Relaxed structures from a DFT study of Hf on Ge's site in GeSi3 (P-4m2)

They can include metastable forms and reference structures, such as a clean host or a free molecule. Learned potentials proposed many of the starting structures, and made any amorphous part.

A periodic cell (Ge11HfSi36), relaxed in r2SCAN:
48
Lattice="-3.8855 -7.7711 -5.4926 3.8855 -7.7711 5.4926 -7.7711 3.8855 5.4926" pbc="T T T"
Si -5.753 -5.9 -2.818
Si -1.886 -9.742 -2.652
Si -5.751 -3.942 -1.459
Si -1.979 -3.91 -1.465
Si -1.913 -11.691 -1.372
Si -5.843 -7.767 -1.384
Si -1.928 -7.747 -1.412
Ge 0.014 -11.822 0.021
Ge -3.878 -11.652 0.002
Ge -0.009 -7.775 0.005
Ge -7.774 -7.739 0.027
Ge -3.866 -7.741 -0.02
Ge -7.645 -3.881 0.003
Ge -3.863 -3.891 0.006
Ge -0.036 -3.816 -0.033
Si 0.027 -13.969 1.187
Si -0.016 -9.779 1.362
Si -3.846 -9.68 1.353
Si -7.771 -5.807 1.42
Si -3.888 -5.824 1.408
Si -0.026 -5.785 1.366
Si -7.746 -1.932 1.392
Si -3.889 -1.946 1.407
Si -0.027 -2.003 1.698
Si -1.934 -9.732 2.744
Si 1.884 -9.707 2.749
Si -5.773 -9.605 2.676
Si -9.743 -1.997 2.651
Si -5.829 -5.787 2.767
Si -1.949 -5.829 2.757
Si -5.828 -1.901 2.764
Si -2.029 -1.991 2.863
Si -5.627 -11.464 4.05
Si 1.733 -7.671 4.003
Si -1.974 -7.783 4.085
Si -5.837 -7.729 4.094
Si -5.832 -3.846 4.106
Si -5.814 0.061 4.097
Si -1.982 -3.934 4.156
Hf -7.755 3.167 5.03
Ge -0.083 -7.76 5.531
Ge -3.902 -7.75 5.508
Ge -3.912 -3.886 5.547
Si -3.899 -5.812 6.947
Si 0.013 -5.81 6.91
Si -3.88 -1.919 6.896
Si -5.864 -1.876 8.171
Si -1.917 -5.749 8.273

A periodic cell (Ge11HfSi36, charge +2), relaxed in r2SCAN:
48
Lattice="-3.8855 -7.7711 -5.4926 3.8855 -7.7711 5.4926 -7.7711 3.8855 5.4926" pbc="T T T"
Si -5.768 -5.9 -2.791
Si -1.913 -9.699 -2.7
Si -1.959 -11.647 -1.394
Si -5.845 -7.768 -1.364
Si -1.946 -7.753 -1.389
Si -5.772 -3.912 -1.447
Si -2.008 -3.894 -1.43
Ge -3.888 -11.623 0.007
Ge -7.77 -7.722 0.05
Ge -3.882 -7.74 0.004
Ge -7.682 -3.878 0.003
Ge -3.899 -3.871 0.028
Ge -0.047 -3.935 0.026
Si 0.025 -13.829 1.261
Si -0.043 -9.761 1.373
Si -3.863 -9.677 1.38
Si -7.765 -5.786 1.434
Si -3.894 -5.815 1.414
Si -7.734 -1.921 1.406
Si -3.887 -1.917 1.425
Si -0.027 -5.873 1.451
Si -0.032 -1.86 1.59
Si 1.879 -9.704 2.731
Si -5.788 -9.616 2.713
Si 1.925 -5.775 2.723
Si -9.711 -2.001 2.672
Si -1.946 -9.72 2.751
Si -5.823 -5.761 2.766
Si -1.973 -5.822 2.773
Si -1.998 -1.96 2.832
Si -5.827 -1.893 2.769
Si -1.956 -7.768 4.096
Si -5.816 -7.707 4.09
Si 1.887 -7.625 4.149
Si -1.96 -3.909 4.141
Si -5.814 -3.835 4.113
Si -5.815 0.058 4.123
Si -5.761 -11.437 4.174
Hf -7.732 2.505 4.52
Ge -7.762 -7.887 5.454
Ge -3.89 -7.757 5.51
Ge -0.05 -7.758 5.519
Ge -7.766 -3.894 5.477
Ge -3.893 -3.847 5.537
Si -3.891 -5.803 6.911
Si 0.049 -5.79 6.888
Si -3.882 -1.905 6.917
Si -1.881 -5.771 8.221

A periodic cell (Ge11HfSi36, charge -2), relaxed in r2SCAN:
48
Lattice="-3.8855 -7.7711 -5.4926 3.8855 -7.7711 5.4926 -7.7711 3.8855 5.4926" pbc="T T T"
Si -2.026 -9.673 -2.819
Si -2.035 -5.894 -2.83
Si -5.744 -5.81 -2.729
Si -1.897 -11.586 -1.434
Si -5.799 -7.763 -1.396
Si -1.919 -7.776 -1.427
Si -1.953 -3.983 -1.421
Si -5.843 -3.894 -1.364
Ge -3.809 -11.656 0.023
Ge -3.844 -7.76 0.013
Ge 0.013 -7.772 0.03
Ge -7.746 -7.742 -0.001
Ge -7.831 -3.864 0.009
Ge -3.877 -3.881 0.034
Ge -0.001 -3.847 0.034
Si -0.085 -13.831 1.196
Si -0.113 -1.724 1.255
Si -3.811 -9.706 1.417
Si 0.101 -9.743 1.444
Si -7.778 -5.802 1.418
Si -3.842 -5.826 1.436
Si -7.785 -1.936 1.423
Si 0.121 -5.826 1.478
Si -3.875 -1.988 1.506
Si -5.743 -9.719 2.752
Si -1.865 -9.746 2.771
Si -5.81 -5.826 2.77
Si -1.873 -5.824 2.791
Si -1.899 -1.973 2.794
Si -5.847 -1.935 2.791
Si 0.753 -7.785 3.277
Si -5.766 -7.779 4.091
Si -1.754 -7.791 4.115
Si -5.811 -3.882 4.124
Si -1.904 -3.896 4.149
Si -5.824 0.033 4.099
Si -5.992 -11.605 4.175
Hf 2.992 -7.832 4.711
Ge -7.717 -7.819 5.508
Ge -3.788 -7.769 5.486
Ge -3.862 -3.879 5.547
Ge 0.195 -7.781 5.694
Si -3.828 -5.844 6.917
Si -3.804 -1.899 6.903
Si 0.049 -5.782 6.986
Si -5.705 -5.914 8.331
Si -1.905 -5.772 8.281
Si -5.646 -1.906 8.367

A periodic cell (Ge11HfSi36, charge -2, atomic moments summing to 0.9 μB), relaxed in r2SCAN:
48
Lattice="-3.8855 -7.7711 -5.4926 3.8855 -7.7711 5.4926 -7.7711 3.8855 5.4926" pbc="T T T"
Si -2.022 -9.688 -2.824
Si -2.027 -5.862 -2.808
Si -5.766 -5.789 -2.71
Si -1.905 -11.591 -1.427
Si -5.786 -7.764 -1.411
Si -1.92 -7.779 -1.44
Si -1.939 -3.966 -1.399
Si -5.858 -3.881 -1.341
Ge -3.827 -11.66 0.025
Ge -3.834 -7.762 0.009
Ge 0.011 -7.801 0.021
Ge -7.733 -7.748 -0.01
Ge -7.849 -3.861 0.014
Ge -3.877 -3.886 0.036
Ge 0.009 -3.89 0.034
Si -0.081 -1.789 1.227
Si -0.086 -13.772 1.265
Si -3.804 -9.7 1.416
Si 0.09 -5.852 1.434
Si -7.778 -5.811 1.409
Si -3.835 -5.831 1.435
Si -7.794 -1.934 1.426
Si 0.102 -9.748 1.453
Si -3.862 -2.005 1.517
Si -5.745 -9.714 2.751
Si -1.86 -9.736 2.786
Si -5.808 -5.831 2.758
Si -1.866 -5.832 2.794
Si -1.869 -1.976 2.778
Si -5.846 -1.934 2.785
Si 0.822 -7.756 3.3
Si -5.99 -11.61 4.141
Si -5.778 -7.774 4.093
Si -1.766 -7.786 4.137
Si -5.82 -3.885 4.103
Si -1.915 -3.893 4.139
Si -5.821 0.028 4.096
Hf 3.044 -7.763 4.814
Ge -7.726 -7.812 5.51
Ge -3.81 -7.772 5.492
Ge -3.873 -3.89 5.529
Ge 0.17 -7.802 5.692
Si -3.833 -5.84 6.912
Si -3.81 -1.915 6.892
Si 0.046 -5.793 6.976
Si -5.709 -5.89 8.331
Si -1.911 -5.776 8.273
Si -5.695 -1.885 8.29

A periodic cell (Ge11HfSi36, charge -4), relaxed in r2SCAN:
48
Lattice="-3.8855 -7.7711 -5.4926 3.8855 -7.7711 5.4926 -7.7711 3.8855 5.4926" pbc="T T T"
Si -2.031 -9.676 -2.835
Si -2.05 -5.878 -2.811
Si -5.758 -5.78 -2.733
Si -1.891 -11.585 -1.451
Si -1.913 -7.785 -1.451
Si -5.784 -7.751 -1.44
Si -1.948 -3.983 -1.408
Si -5.866 -3.88 -1.346
Ge -3.817 -11.683 0.008
Ge -3.839 -7.781 -0.006
Ge 0.002 -7.82 0.05
Ge -7.72 -7.734 -0.03
Ge -7.87 -3.852 0.009
Ge -3.887 -3.892 0.047
Ge 0.005 -3.909 0.056
Si -0.104 -13.813 1.218
Si -0.087 -1.744 1.164
Si -3.804 -9.721 1.403
Si -7.772 -5.806 1.405
Si -3.839 -5.844 1.429
Si -7.801 -1.924 1.428
Si 0.124 -9.772 1.481
Si 0.131 -5.867 1.47
Si -3.888 -2.03 1.547
Si -5.737 -9.703 2.748
Si -1.864 -9.746 2.771
Si -5.806 -5.819 2.766
Si -1.865 -5.833 2.787
Si -1.86 -1.976 2.759
Si -5.865 -1.936 2.811
Si 0.781 -7.708 3.269
Si -5.758 -7.762 4.093
Si -1.707 -7.796 4.118
Si -5.825 -3.878 4.131
Si -1.911 -3.894 4.127
Si -5.832 0.041 4.098
Si -6.063 -11.584 4.167
Hf 2.927 -7.779 4.744
Ge -7.714 -7.809 5.513
Ge -3.773 -7.755 5.489
Ge -3.86 -3.885 5.541
Ge 0.249 -7.82 5.728
Si -3.853 -5.832 6.929
Si -3.803 -1.888 6.884
Si 0.029 -5.796 6.987
Si -1.933 -5.748 8.29
Si -5.684 -5.864 8.403
Si -5.605 -1.93 8.368

A periodic cell (Ge11HfSi36, charge -4, atomic moments summing to 0.8 μB), relaxed in r2SCAN:
48
Lattice="-3.8855 -7.7711 -5.4926 3.8855 -7.7711 5.4926 -7.7711 3.8855 5.4926" pbc="T T T"
Si -2.03 -9.676 -2.831
Si -2.036 -5.868 -2.819
Si -5.736 -5.788 -2.744
Si -1.914 -7.771 -1.452
Si -1.887 -11.582 -1.442
Si -5.787 -7.755 -1.429
Si -1.94 -3.963 -1.417
Si -5.868 -3.889 -1.359
Ge -3.809 -11.672 0.013
Ge -3.837 -7.769 0.002
Ge 0.003 -7.794 0.046
Ge -7.729 -7.742 -0.026
Ge -7.878 -3.856 -0.006
Ge -3.885 -3.873 0.029
Ge 0.005 -3.907 0.054
Si -0.074 -13.797 1.187
Si -0.087 -1.757 1.185
Si -3.81 -9.717 1.409
Si -7.777 -5.803 1.402
Si -3.836 -5.826 1.426
Si -7.79 -1.937 1.422
Si 0.126 -9.743 1.482
Si 0.147 -5.865 1.502
Si -3.881 -1.997 1.52
Si -5.747 -9.732 2.758
Si -1.863 -9.747 2.771
Si -5.809 -5.828 2.764
Si -1.865 -5.84 2.79
Si -1.868 -1.977 2.765
Si -5.854 -1.944 2.803
Si 0.759 -7.76 3.283
Si -5.772 -7.781 4.089
Si -1.75 -7.805 4.121
Si -5.82 -3.886 4.127
Si -1.901 -3.897 4.128
Si -5.834 0.031 4.097
Si -6.096 -11.609 4.186
Hf 2.899 -7.777 4.773
Ge -7.719 -7.788 5.523
Ge -3.784 -7.777 5.477
Ge -3.851 -3.888 5.535
Ge 0.197 -7.789 5.708
Si -3.832 -5.852 6.911
Si -3.795 -1.896 6.883
Si 0.034 -5.788 6.991
Si -1.917 -5.753 8.296
Si -5.652 -5.848 8.39
Si -5.586 -1.934 8.398

A periodic cell (Ge11HfSi36, charge -3, atomic moments summing to 0.4 μB), relaxed in r2SCAN:
48
Lattice="-3.8855 -7.7711 -5.4926 3.8855 -7.7711 5.4926 -7.7711 3.8855 5.4926" pbc="T T T"
Si -2.031 -9.675 -2.831
Si -2.04 -5.887 -2.821
Si -5.751 -5.793 -2.728
Si -1.895 -11.58 -1.441
Si -5.792 -7.757 -1.416
Si -1.916 -7.783 -1.442
Si -1.947 -3.989 -1.413
Si -5.856 -3.887 -1.351
Ge -3.813 -11.665 0.019
Ge -3.84 -7.768 0.004
Ge 0.007 -7.801 0.04
Ge -7.734 -7.742 -0.013
Ge -7.855 -3.861 0.007
Ge -3.88 -3.886 0.04
Ge 0.004 -3.887 0.047
Si -0.095 -13.82 1.209
Si -0.095 -1.742 1.196
Si -3.809 -9.71 1.412
Si -7.775 -5.806 1.414
Si -3.84 -5.835 1.435
Si -7.791 -1.934 1.424
Si 0.114 -9.758 1.472
Si 0.124 -5.85 1.47
Si -3.877 -2 1.517
Si -5.741 -9.709 2.754
Si -1.867 -9.746 2.775
Si -5.808 -5.821 2.77
Si -1.868 -5.828 2.79
Si -1.875 -1.969 2.769
Si -5.852 -1.934 2.798
Si 0.776 -7.763 3.254
Si -5.767 -7.768 4.095
Si -1.735 -7.793 4.117
Si -5.816 -3.879 4.128
Si -1.904 -3.889 4.137
Si -5.828 0.035 4.099
Si -6.033 -11.592 4.173
Hf 2.953 -7.793 4.726
Ge -7.719 -7.812 5.516
Ge -3.784 -7.766 5.487
Ge -3.859 -3.882 5.545
Ge 0.213 -7.794 5.698
Si -3.837 -5.842 6.924
Si -3.805 -1.897 6.9
Si 0.039 -5.788 6.988
Si -1.918 -5.758 8.289
Si -5.685 -5.895 8.372
Si -5.632 -1.913 8.37

A periodic cell (Ge11HfSi36, charge -3, atomic moments summing to 1.2 μB), relaxed in r2SCAN:
48
Lattice="-3.8855 -7.7711 -5.4926 3.8855 -7.7711 5.4926 -7.7711 3.8855 5.4926" pbc="T T T"
Si -2.014 -9.68 -2.822
Si -2.017 -5.852 -2.81
Si -5.745 -5.797 -2.725
Si -1.898 -11.591 -1.432
Si -5.794 -7.762 -1.411
Si -1.916 -7.767 -1.438
Si -5.865 -3.889 -1.352
Si -1.948 -3.946 -1.408
Ge -3.812 -11.667 0.023
Ge -7.742 -7.75 -0.015
Ge -3.839 -7.769 0.009
Ge 0.019 -7.795 0.027
Ge -7.872 -3.86 -0.003
Ge -3.886 -3.878 0.037
Ge 0.002 -3.9 0.039
Si -0.059 -13.778 1.23
Si -0.077 -1.787 1.218
Si -3.803 -9.711 1.415
Si -7.775 -5.807 1.398
Si -3.831 -5.833 1.431
Si -7.787 -1.938 1.418
Si 0.109 -9.743 1.465
Si 0.118 -5.857 1.467
Si -3.868 -1.994 1.512
Si -5.747 -9.731 2.76
Si -1.858 -9.739 2.786
Si -5.807 -5.828 2.757
Si -1.859 -5.843 2.799
Si -1.87 -1.974 2.776
Si -5.848 -1.941 2.788
Si 0.78 -7.767 3.289
Si -5.779 -7.779 4.087
Si -1.777 -7.799 4.143
Si -5.811 -3.885 4.109
Si -1.896 -3.896 4.13
Si -5.834 0.025 4.092
Si -6.062 -11.619 4.165
Hf 2.961 -7.759 4.829
Ge -7.723 -7.797 5.516
Ge -3.807 -7.778 5.484
Ge -3.852 -3.89 5.52
Ge 0.172 -7.784 5.691
Si -3.824 -5.844 6.902
Si -3.799 -1.916 6.884
Si 0.043 -5.787 6.986
Si -5.676 -5.848 8.345
Si -1.909 -5.765 8.286
Si -5.652 -1.918 8.33

A periodic cell (Ge11HfSi36, charge -1, atomic moments summing to 0.5 μB), relaxed in r2SCAN:
48
Lattice="-3.8855 -7.7711 -5.4926 3.8855 -7.7711 5.4926 -7.7711 3.8855 5.4926" pbc="T T T"
Si -1.997 -9.696 -2.787
Si -2.03 -5.874 -2.823
Si -5.762 -5.805 -2.71
Si -1.901 -11.608 -1.41
Si -5.797 -7.766 -1.391
Si -1.924 -7.768 -1.425
Si -1.952 -3.965 -1.412
Si -5.846 -3.886 -1.356
Ge -3.824 -11.65 0.028
Ge -3.841 -7.752 0.014
Ge -7.747 -7.747 0.004
Ge -7.827 -3.862 0.015
Ge -3.876 -3.882 0.03
Si -0.088 -13.778 1.236
Si -0.079 -1.797 1.331
Si -3.807 -9.692 1.415
Si 0.086 -9.728 1.425
Si -7.78 -5.807 1.414
Si -3.838 -5.824 1.436
Si 0.087 -5.819 1.435
Si -7.791 -1.932 1.422
Si -3.86 -1.992 1.502
Si -5.75 -9.709 2.739
Si -1.861 -9.735 2.776
Si -5.811 -5.826 2.757
Si -1.869 -5.822 2.788
Si -1.902 -1.982 2.813
Si -5.842 -1.933 2.775
Si 0.832 -7.766 3.344
Si -5.946 -11.606 4.131
Si -5.78 -7.774 4.086
Si -1.782 -7.782 4.118
Si -5.817 -3.881 4.101
Si -5.814 0.031 4.088
Si -1.916 -3.905 4.155
Hf 3.116 -7.891 4.84
Ge -7.723 -7.811 5.501
Ge -3.814 -7.776 5.483
Ge -7.757 -3.881 5.504
Ge -3.877 -3.892 5.532
Ge -7.765 0.038 5.499
Ge 0.131 -7.782 5.691
Si -3.832 -5.848 6.903
Si -3.814 -1.921 6.89
Si 0.054 -5.781 6.977
Si -5.739 -5.914 8.288
Si -1.905 -5.784 8.26
Si -5.705 -1.877 8.283

A periodic cell (Ge11HfSi36, charge +1, atomic moments summing to 0.5 μB), relaxed in r2SCAN:
48
Lattice="-3.8855 -7.7711 -5.4926 3.8855 -7.7711 5.4926 -7.7711 3.8855 5.4926" pbc="T T T"
Si -1.938 -9.68 -2.708
Si -5.803 -5.822 -2.713
Si -1.944 -5.825 -2.743
Si -1.956 -11.645 -1.404
Si -5.843 -7.743 -1.358
Si -1.938 -7.74 -1.381
Si -5.823 -3.87 -1.382
Si -1.97 -3.869 -1.404
Ge -0.013 -11.763 -0.005
Ge -3.881 -11.616 0.008
Ge -7.778 -7.736 0.048
Ge -3.879 -7.735 0.017
Ge -7.753 -3.862 0.022
Ge -3.892 -3.856 0.031
Ge -0.01 -3.941 0.087
Si 0.003 -13.706 1.43
Si -0.066 -9.762 1.358
Si -3.876 -9.675 1.398
Si -7.781 -5.791 1.431
Si -3.893 -5.807 1.421
Si -7.773 -1.92 1.421
Si -3.867 -1.911 1.422
Si -0.012 -5.882 1.464
Si -0.001 -1.703 1.491
Si -5.805 -9.672 2.731
Si 1.856 -9.7 2.684
Si -5.827 -1.916 2.749
Si -1.953 -9.704 2.77
Si -5.835 -5.801 2.769
Si -1.967 -5.805 2.78
Si 1.938 -5.804 2.751
Si -1.944 -1.908 2.797
Si -5.815 -11.546 4.139
Si -5.839 -7.754 4.096
Si -1.946 -7.754 4.102
Si 1.96 -7.69 4.132
Si -5.825 -3.856 4.096
Si -1.941 -3.862 4.113
Si -5.806 0.024 4.088
Hf -7.737 2.315 4.4
Ge -3.897 -7.774 5.498
Ge 0.004 -7.769 5.483
Ge -7.766 -3.892 5.494
Ge -3.889 -3.856 5.509
Si -3.887 -5.821 6.864
Si 0.087 -5.812 6.85
Si -3.887 -1.922 6.912
Si -1.843 -5.796 8.163

A periodic cell (Ge11HfSi36, charge +2), relaxed in r2SCAN:
48
Lattice="-3.8855 -7.7711 -5.4926 3.8855 -7.7711 5.4926 -7.7711 3.8855 5.4926" pbc="T T T"
Hf -3.97 -7.759 -4.896
Si -5.849 -5.84 -2.773
Si -1.99 -11.696 -1.432
Si -5.79 -7.802 -1.427
Si -1.966 -7.802 -1.449
Si -5.824 -3.881 -1.408
Si -1.958 -3.896 -1.449
Ge -3.872 -7.811 -0.012
Ge -7.782 -3.915 -0.031
Ge -3.869 -3.918 -0.036
Si -3.899 -9.741 1.408
Si 0.004 -9.676 1.394
Si -7.748 -5.863 1.354
Si -3.872 -5.854 1.361
Si 0.011 -5.924 1.393
Si -7.739 -1.957 1.356
Si -3.879 -1.971 1.351
Si 0.002 -13.129 1.526
Si -0.006 -2.409 1.466
Si -1.945 -9.731 2.72
Si -9.702 -5.865 2.689
Si -5.809 -5.851 2.696
Si -1.941 -5.857 2.711
Si -9.683 -1.967 2.689
Si -5.804 -1.972 2.699
Si -1.955 -1.989 2.716
Si -5.843 -9.766 2.76
Si -5.782 -7.784 4.026
Si -5.802 -3.913 4.037
Si -5.777 -0.037 4.023
Si -1.948 -7.791 4.069
Si 2.004 -7.793 4.124
Si -1.944 -3.942 4.089
Si -5.938 -11.667 4.195
Ge -7.762 -7.644 5.332
Ge -7.749 -0.186 5.337
Ge -7.751 -3.914 5.412
Ge -3.88 -7.782 5.47
Ge -0.002 -7.78 5.464
Ge -3.89 -3.909 5.473
Ge -0.014 -3.899 5.49
Ge -3.87 -0.04 5.458
Si -3.87 -5.849 6.876
Si -0.036 -5.842 6.891
Si -3.871 -1.975 6.875
Si -5.804 -5.829 8.211
Si -5.809 -1.986 8.219
Si -1.967 -5.811 8.267

A periodic cell (Ge11HfSi36), relaxed in r2SCAN:
48
Lattice="-3.8855 -7.7711 -5.4926 3.8855 -7.7711 5.4926 -7.7711 3.8855 5.4926" pbc="T T T"
Si -2.008 -9.718 -2.736
Si -5.936 -5.783 -2.661
Si -1.995 -5.761 -2.732
Si -1.947 -11.656 -1.393
Si -5.858 -7.759 -1.378
Si -1.962 -7.736 -1.429
Si -1.975 -3.859 -1.359
Si -5.906 -3.846 -1.353
Ge -3.891 -11.65 0.015
Ge -0.025 -7.761 0.024
Ge -3.885 -7.731 -0.019
Ge -0.014 -3.958 0.018
Ge -3.934 -3.871 0.035
Ge -7.879 -3.848 0.005
Hf -11.002 -3.865 0.481
Si -3.846 -9.668 1.359
Si -7.835 -5.816 1.395
Si -3.9 -5.818 1.42
Si -7.838 -1.899 1.4
Si -3.926 -1.922 1.413
Si -0.144 -13.362 1.525
Si 0.042 -9.663 1.46
Si 0.033 -5.868 1.46
Si -0.175 -2.131 1.502
Si -5.795 -9.633 2.646
Si -5.865 -5.808 2.744
Si -5.878 -1.937 2.745
Si -1.937 -9.694 2.758
Si 1.994 -5.886 2.845
Si -1.941 -5.828 2.771
Si 1.991 -9.658 2.851
Si -2.059 -1.981 2.852
Si -5.803 -11.639 3.809
Si -5.824 -7.757 4.072
Si -1.875 -7.768 4.108
Si -5.862 -3.875 4.096
Si -5.863 0.012 4.077
Si -1.995 -3.917 4.16
Si 2.287 -7.779 4.311
Ge -3.867 -7.755 5.47
Ge 0.14 -7.789 5.456
Ge -7.762 -7.674 5.494
Ge -3.938 -3.905 5.538
Ge -3.932 0.008 5.496
Si 0.008 -5.861 6.849
Si -3.923 -5.854 6.905
Si -3.912 -1.928 6.894
Si -1.93 -5.881 8.146

A periodic cell (Ge11HfSi36, charge -1, atomic moments summing to 0.3 μB), relaxed in r2SCAN:
48
Lattice="-3.8855 -7.7711 -5.4926 3.8855 -7.7711 5.4926 -7.7711 3.8855 5.4926" pbc="T T T"
Si -2.028 -9.714 -2.741
Si -5.938 -5.776 -2.652
Si -2.016 -5.761 -2.729
Si -1.929 -11.645 -1.39
Si -5.86 -7.76 -1.397
Si -1.974 -7.738 -1.436
Si -1.975 -3.869 -1.353
Si -5.918 -3.836 -1.35
Ge -3.886 -11.654 0.015
Ge -0.03 -7.754 0.019
Ge -3.897 -7.73 -0.027
Ge -3.936 -3.872 0.045
Ge -0.01 -3.947 0.042
Ge -7.901 -3.847 -0.001
Hf -10.906 -3.859 0.513
Si -3.846 -9.666 1.35
Si -7.85 -5.812 1.391
Si -3.91 -5.828 1.418
Si -7.858 -1.903 1.399
Si -3.942 -1.922 1.42
Si -0.165 -13.407 1.516
Si 0.044 -9.654 1.461
Si 0.038 -5.871 1.47
Si -0.198 -2.072 1.482
Si -5.795 -9.634 2.635
Si -5.875 -5.811 2.747
Si -1.94 -9.69 2.756
Si -1.946 -5.834 2.771
Si -5.897 -1.927 2.754
Si 1.999 -9.663 2.854
Si 2.013 -5.891 2.857
Si -2.065 -1.987 2.851
Si -5.832 -11.641 3.78
Si -5.818 -7.763 4.062
Si -1.855 -7.771 4.104
Si -5.865 -3.874 4.093
Si -5.871 0.02 4.079
Si -1.993 -3.925 4.151
Si 2.347 -7.789 4.333
Ge -3.856 -7.764 5.467
Ge 0.167 -7.79 5.468
Ge -7.74 -7.682 5.516
Ge -3.935 -3.908 5.533
Ge -3.93 0.015 5.492
Si -3.927 -5.856 6.895
Si 0.006 -5.858 6.857
Si -3.913 -1.929 6.879
Si -1.938 -5.884 8.142

A periodic cell (Ge23HfSi72), relaxed in r2SCAN:
96
Lattice="7.7711 0 -10.9852 3.8855 11.6566 -5.4926 7.7711 3.8855 10.9852" pbc="T T T"
Si 9.703 7.733 -12.356
Si 9.72 11.658 -12.378
Si 13.592 11.667 -12.39
Ge 11.659 7.77 -10.973
Ge 7.78 11.655 -10.981
Ge 11.659 11.658 -10.974
Si 11.668 5.826 -9.573
Si 7.783 5.867 -9.562
Si 7.817 9.687 -9.621
Si 11.665 9.716 -9.571
Si 7.661 2.167 -9.496
Si 15.601 13.615 -9.533
Si 9.684 1.976 -8.23
Si 5.835 5.83 -8.242
Si 9.729 5.83 -8.223
Si 9.722 9.703 -8.227
Si 13.607 9.72 -8.236
Si 13.635 13.609 -8.224
Si 5.887 11.656 -7.187
Si 5.823 3.922 -6.866
Si 9.735 3.897 -6.861
Si 5.846 7.763 -6.895
Si 9.74 7.763 -6.871
Si 13.601 7.775 -6.898
Si 9.703 11.66 -6.901
Si 13.603 11.661 -6.89
Ge 7.778 3.886 -5.479
Ge 11.682 3.891 -5.457
Ge 7.783 7.761 -5.487
Ge 11.684 7.753 -5.459
Ge 7.72 11.656 -5.531
Ge 11.648 11.657 -5.492
Ge 15.55 11.655 -5.486
Hf 4.541 11.656 -5.062
Si 7.801 1.943 -4.074
Si 3.934 1.968 -4.134
Si 3.897 5.786 -4.074
Si 7.797 5.823 -4.073
Si 7.739 9.711 -4.101
Si 11.65 9.714 -4.089
Si 15.544 9.709 -4.092
Si 11.646 13.597 -4.086
Si 15.534 13.602 -4.086
Si 11.723 5.814 -4.028
Si 3.764 9.498 -4.006
Si 9.696 9.715 -2.755
Si 13.597 9.717 -2.752
Si 5.845 1.953 -2.747
Si 1.949 5.825 -2.749
Si 5.846 5.826 -2.738
Si 9.747 5.821 -2.732
Si 13.677 5.774 -2.662
Si 5.794 9.695 -2.739
Si 13.591 13.599 -2.747
Si 17.417 13.557 -2.671
Si 1.966 3.888 -1.407
Si 5.867 3.887 -1.391
Si 9.8 3.886 -1.376
Si 5.836 7.763 -1.385
Si 9.723 7.771 -1.404
Si 13.605 7.776 -1.411
Si 9.707 11.652 -1.412
Si 13.6 11.655 -1.407
Si 13.927 3.881 -1.201
Ge 3.907 3.891 -0.004
Ge 7.824 3.882 0.005
Ge 11.795 3.884 0
Ge 7.784 7.766 0.006
Ge 11.667 7.772 0.004
Ge 15.551 7.87 -0.025
Ge 11.651 11.649 -0.015
Ge 15.543 11.644 -0.006
Ge 7.782 11.679 0.012
Si 3.855 1.944 1.391
Si 7.775 5.821 1.408
Si 11.652 5.823 1.405
Si 7.771 9.717 1.394
Si 11.66 9.715 1.4
Si 11.662 13.583 1.388
Si 5.808 1.938 2.741
Si 9.714 5.826 2.748
Si 9.713 9.717 2.736
Si 13.646 13.525 2.657
Si 5.836 5.825 2.754
Si 13.537 5.869 2.816
Si 9.786 13.651 2.822
Si 5.83 3.881 4.093
Si 9.722 3.883 4.09
Si 9.717 7.775 4.081
Si 9.716 11.654 4.082
Ge 7.781 3.881 5.491
Ge 7.772 7.774 5.481
Ge 11.66 7.783 5.48
Ge 11.661 11.562 5.472
Si 7.776 5.837 6.881
Si 9.763 5.898 8.144
